Relaxed structures from a DFT study of one In atom on free-standing monolayer 1T-HfSe2 with one Se vacancy in the upper face

They can include metastable forms and reference structures, such as a clean host or a free molecule. Learned potentials proposed many of the starting structures, and made any amorphous part.

A slab (Hf16InSe31, net moment 1 μB), relaxed in r2SCAN+rVV10:
48
Lattice="15.019 0 0 -7.5095 13.0068 0 0 0 17" pbc="T T F"
Se -0.004 2.172 6.547
Se 3.916 2.252 6.566
Se 11.102 2.251 6.569
Se 7.507 8.505 6.626
Se -5.651 11.898 6.587
Se 5.648 11.899 6.592
Se -1.925 5.413 6.674
Se 1.921 5.415 6.679
Se -3.783 8.62 6.705
Se 3.779 8.622 6.706
Se -0.001 8.659 6.675
Se -1.862 11.944 6.686
Se 1.861 11.943 6.683
Se 7.509 2.183 6.773
Se 5.663 5.404 6.764
Se 9.356 5.404 6.771
Hf 2.046 1.176 7.867
Hf 12.969 1.173 7.872
Hf 7.505 10.627 7.98
Hf -0.003 4.361 8.148
Hf -1.867 7.587 8.246
Hf 1.865 7.586 8.245
Hf -3.733 10.817 8.18
Hf -0.003 10.814 8.243
Hf 3.728 10.817 8.185
Hf 5.672 1.066 8.307
Hf 9.344 1.065 8.309
Hf 3.779 4.37 8.295
Hf 11.239 4.368 8.298
Hf 5.597 7.541 8.337
Hf 9.418 7.544 8.338
Hf 7.507 4.326 8.415
Se 3.593 0.022 9.692
Se 11.417 0.023 9.696
Se 1.803 3.093 9.71
Se 13.21 3.096 9.709
Se 5.706 9.861 9.747
Se 9.31 9.861 9.742
Se -0.003 6.451 9.779
Se -1.91 9.767 9.803
Se 1.902 9.767 9.799
Se 5.588 3.223 9.886
Se 9.424 3.224 9.892
Se -3.728 6.5 9.883
Se 3.717 6.5 9.881
Se 7.507 6.527 9.897
Se -0.006 12.985 9.873
In 0.01 0.508 10.453

A slab (Hf16InSe31, net moment 1 μB), relaxed in r2SCAN+rVV10:
48
Lattice="15.019 0 0 -7.5095 13.0068 0 0 0 17" pbc="T T F"
Se 3.924 2.298 5.883
Se 11.091 2.298 5.883
Se 7.507 8.513 5.852
Se 5.654 5.434 6.031
Se 9.359 5.434 6.028
Se -1.891 5.466 6.026
Se 1.886 5.466 6.024
Se -3.749 8.709 6.031
Se -0.003 8.717 6.021
Se 3.745 8.709 6.031
Se -1.849 11.978 6.026
Se 1.844 11.979 6.029
Se -0.002 2.126 6.081
Se 7.507 2.202 6.059
Se -5.687 11.993 6.086
Se 5.683 11.992 6.084
Hf 2.165 1.306 7.325
Hf 12.85 1.307 7.326
Hf 7.508 10.54 7.283
Hf -3.681 10.896 7.543
Hf 3.676 10.895 7.543
Hf 7.507 4.325 7.643
Hf -0.002 4.394 7.563
Hf 3.783 4.445 7.624
Hf 11.23 4.446 7.623
Hf 5.562 7.548 7.571
Hf 9.453 7.547 7.57
Hf -1.863 7.625 7.58
Hf 1.857 7.626 7.58
Hf -0.002 10.867 7.615
Hf 5.701 1.123 7.66
Hf 9.313 1.123 7.66
Se 3.673 0.074 9.076
Se 11.342 0.073 9.076
Se 1.873 3.219 9.082
Se 13.142 3.219 9.084
Se -0.002 6.526 9.148
Se 5.697 9.853 9.073
Se 9.318 9.853 9.074
Se 5.628 3.301 9.198
Se 9.388 3.301 9.196
Se 7.507 6.546 9.159
Se -3.762 6.571 9.22
Se 3.76 6.571 9.22
Se -1.905 9.806 9.165
Se 1.901 9.806 9.167
Se 7.508 0.037 9.252
In 7.509 8.71 11.148

A slab (Hf16InSe31, net moment 1 μB), relaxed in r2SCAN+rVV10:
48
Lattice="15.019 0 0 -7.5095 13.0068 0 0 0 17" pbc="T T F"
In 7.512 11 5.87
Se 3.914 2.262 7.76
Se 11.1 2.262 7.759
Se -0.002 2.089 7.932
Se 7.507 2.183 7.948
Se -1.898 5.432 7.878
Se 1.894 5.433 7.88
Se 5.659 5.435 7.935
Se 9.356 5.435 7.939
Se 7.508 8.565 7.85
Se -3.779 8.671 7.942
Se -0.002 8.672 7.885
Se 3.774 8.671 7.942
Se -1.891 11.924 7.933
Se 1.887 11.923 7.931
Se -5.749 11.921 8.09
Se 5.743 11.92 8.089
Hf 2.155 1.309 9.225
Hf 12.858 1.306 9.222
Hf -0.001 4.37 9.41
Hf 5.701 1.088 9.526
Hf 9.313 1.087 9.526
Hf 3.791 4.425 9.497
Hf 11.225 4.423 9.497
Hf -1.861 7.577 9.45
Hf 1.857 7.577 9.451
Hf 7.505 10.451 9.493
Hf -3.686 10.794 9.518
Hf -0.001 10.833 9.457
Hf 3.685 10.794 9.519
Hf 7.506 4.342 9.562
Hf 5.555 7.511 9.562
Hf 9.458 7.511 9.562
Se 3.663 0.049 10.95
Se 11.35 0.05 10.951
Se 1.859 3.201 10.961
Se 13.153 3.2 10.957
Se -0.003 6.479 11.011
Se 5.611 3.26 11.07
Se 9.402 3.26 11.071
Se -3.714 6.509 11.13
Se 3.706 6.51 11.13
Se 7.507 6.51 11.074
Se -1.86 9.745 11.064
Se 1.853 9.746 11.062
Se -5.62 9.768 11.094
Se 5.614 9.768 11.099
Se -0.003 13.001 11.111

A slab (Hf16InSe31, net moment 1 μB), relaxed in r2SCAN+rVV10:
48
Lattice="15.019 0 0 -7.5095 13.0068 0 0 0 17" pbc="T T F"
In -1.724 3.345 5.879
Se 3.918 2.265 7.745
Se 11.125 2.267 7.751
Se 7.514 8.48 7.761
Se 7.523 2.194 7.911
Se -1.887 5.437 7.927
Se 1.876 5.419 7.925
Se 5.652 5.412 7.924
Se 9.384 5.409 7.945
Se -3.749 8.655 7.907
Se -0.003 8.671 7.896
Se 3.754 8.663 7.906
Se -1.864 11.934 7.898
Se 1.876 11.936 7.898
Se -5.705 11.97 7.949
Se -0.027 2.099 7.972
Se 5.695 11.978 7.986
Hf 2.205 1.235 9.214
Hf 7.503 10.496 9.207
Hf 12.813 1.228 9.275
Hf -3.736 10.839 9.423
Hf 0.009 10.843 9.447
Hf 5.724 1.085 9.486
Hf 9.276 1.057 9.521
Hf 0.025 4.384 9.507
Hf 3.798 4.402 9.505
Hf 5.584 7.52 9.512
Hf 9.435 7.527 9.521
Hf 1.877 7.607 9.463
Hf -1.868 7.656 9.501
Hf 3.731 10.828 9.459
Hf 7.511 4.333 9.551
Hf 11.213 4.403 9.552
Se 9.322 9.806 10.944
Se 3.697 0.032 10.957
Se 11.298 0.021 10.998
Se 1.87 3.149 10.964
Se 5.622 3.24 11.05
Se 13.147 3.176 10.97
Se -1.9 9.792 11.04
Se 1.882 9.764 11.026
Se 5.7 9.795 10.962
Se 9.384 3.238 11.075
Se -3.743 6.512 11.121
Se -0.007 6.5 11.053
Se 3.735 6.501 11.106
Se 7.508 6.509 11.067
Se -0.019 12.982 11.113

A slab (Hf16InSe31, net moment 1 μB), relaxed in r2SCAN+rVV10:
48
Lattice="15.019 0 0 -7.5095 13.0068 0 0 0 17" pbc="T T F"
In -7.487 13.002 5.867
Se 3.912 2.257 7.793
Se 11.106 2.263 7.785
Se 7.511 8.491 7.791
Se -1.888 5.416 7.914
Se 1.89 5.418 7.927
Se 5.653 5.405 7.948
Se -3.767 8.664 7.927
Se 0.004 8.672 7.891
Se 3.761 8.662 7.92
Se -1.875 11.94 7.932
Se 1.875 11.933 7.912
Se -0.002 2.089 8.002
Se 7.51 2.191 7.959
Se 9.368 5.411 7.966
Se -5.709 11.966 8.011
Se 5.697 11.965 8.001
Hf 2.192 1.277 9.285
Hf 12.819 1.267 9.27
Hf 7.492 10.47 9.281
Hf 5.718 1.085 9.542
Hf 9.3 1.076 9.538
Hf -0.001 4.42 9.486
Hf 3.795 4.418 9.536
Hf 11.228 4.415 9.541
Hf 5.577 7.51 9.536
Hf 9.429 7.518 9.545
Hf -1.872 7.588 9.452
Hf 1.872 7.592 9.455
Hf -3.671 10.793 9.491
Hf 0.006 10.836 9.454
Hf 3.684 10.797 9.486
Hf 7.511 4.336 9.589
Se 3.684 0.015 10.984
Se 11.328 0.019 10.984
Se 1.848 3.19 10.996
Se 13.154 3.187 10.98
Se -0.007 6.511 11.049
Se 1.867 9.754 11.045
Se 5.67 9.804 10.998
Se 9.334 9.81 10.978
Se 5.617 3.25 11.091
Se 9.392 3.247 11.101
Se -3.739 6.52 11.133
Se 3.72 6.52 11.132
Se 7.503 6.517 11.094
Se -1.876 9.753 11.061
Se -0.006 12.982 11.132

A slab (Hf16InSe31, net moment 1 μB), relaxed in r2SCAN+rVV10:
48
Lattice="15.019 0 0 -7.5095 13.0068 0 0 0 17" pbc="T T F"
Se 5.617 11.917 6.545
Se 0.02 2.158 6.59
Se 3.89 2.249 6.616
Se 11.1 2.262 6.561
Se 7.506 8.486 6.56
Se -5.634 11.949 6.589
Se -1.913 5.418 6.677
Se 1.922 5.42 6.697
Se -3.776 8.644 6.679
Se 3.77 8.632 6.668
Se -0.002 8.673 6.669
Se -1.857 11.966 6.698
Se 1.849 11.959 6.666
Se 7.497 2.198 6.757
Se 5.652 5.395 6.753
Se 9.366 5.41 6.764
Hf 12.966 1.183 7.865
Hf 7.504 10.64 7.866
Hf 2.058 1.194 7.977
Hf 3.721 10.823 8.143
Hf -0.004 4.364 8.177
Hf -1.868 7.597 8.235
Hf 1.864 7.593 8.237
Hf -3.736 10.827 8.176
Hf -0.003 10.827 8.238
Hf 5.682 1.074 8.328
Hf 9.338 1.086 8.285
Hf 3.77 4.388 8.327
Hf 11.249 4.375 8.302
Hf 5.606 7.547 8.284
Hf 9.411 7.556 8.301
Hf 7.507 4.337 8.401
Se 3.621 0.01 9.736
Se 11.416 0.012 9.706
Se 1.817 3.135 9.738
Se 13.19 3.103 9.688
Se 5.716 9.885 9.708
Se 9.279 9.876 9.687
Se -0.008 6.471 9.792
Se -1.913 9.77 9.794
Se 1.91 9.777 9.771
Se 5.604 3.239 9.886
Se 9.419 3.227 9.881
Se -3.748 6.512 9.866
Se 3.729 6.531 9.873
Se 7.502 6.548 9.877
Se 0.007 12.978 9.873
In 7.009 12.722 10.455

A slab (Hf16Se31), relaxed in r2SCAN+rVV10:
47
Lattice="15.019 0 0 -7.5095 13.0068 0 0 0 17" pbc="T T F"
Se 3.924 2.258 6.82
Se 11.09 2.258 6.819
Se 7.507 8.462 6.817
Se -0.003 2.085 7.028
Se 7.507 2.181 7.011
Se -1.891 5.414 6.985
Se 1.885 5.414 6.985
Se 5.649 5.398 7.011
Se 9.365 5.397 7.011
Se -3.76 8.651 6.983
Se -0.003 8.661 6.951
Se 3.755 8.651 6.983
Se -5.698 11.949 7.027
Se -1.872 11.921 6.983
Se 1.867 11.921 6.983
Se 5.693 11.949 7.027
Hf 2.172 1.246 8.259
Hf 12.842 1.246 8.258
Hf 7.507 10.485 8.258
Hf -0.002 4.343 8.516
Hf -1.871 7.584 8.527
Hf 1.868 7.583 8.526
Hf -3.745 10.823 8.514
Hf -0.003 10.822 8.524
Hf 3.739 10.822 8.515
Hf 5.708 1.065 8.581
Hf 9.307 1.065 8.581
Hf 7.508 4.327 8.634
Hf 3.783 4.399 8.582
Hf 11.232 4.399 8.582
Hf 5.583 7.515 8.579
Hf 9.433 7.516 8.579
Se 3.677 0.03 10.02
Se 11.337 0.029 10.02
Se 1.871 3.156 10.02
Se 13.144 3.156 10.019
Se 5.701 9.791 10.018
Se 9.313 9.791 10.017
Se 5.621 3.237 10.132
Se 9.395 3.237 10.132
Se -0.002 6.476 10.091
Se 7.507 6.505 10.131
Se -1.897 9.757 10.09
Se 1.892 9.756 10.09
Se -3.743 6.503 10.182
Se 3.738 6.502 10.183
Se -0.002 12.981 10.183
